Relaxed structures from a DFT study of gaseous La(OH); name: hydroxolanthanum

They can include metastable forms and fragments. An ion may have rearranged or come apart. Learned potentials proposed many of the starting structures.

The neutral form of La(OH) (1 H, 1 La and 1 O atoms, singlet), relaxed in ωB97X-D3(BJ):
3
pbc="F F F"
La 0.716 1.427 -0.626
O -0.157 -0.316 0.141
H -0.56 -1.111 0.485

The cation of La(OH) (1 H, 1 La and 1 O atoms, charge +1, doublet), relaxed in ωB97X-D3(BJ):
3
pbc="F F F"
La 0.662 1.447 -0.6
O -0.144 -0.314 0.132
H -0.518 -1.132 0.468

The anion of La(OH) (1 H, 1 La and 1 O atoms, charge -1, doublet), relaxed in ωB97X-D3(BJ):
3
pbc="F F F"
La 0.712 1.484 -0.656
O -0.163 -0.343 0.153
H -0.549 -1.141 0.503
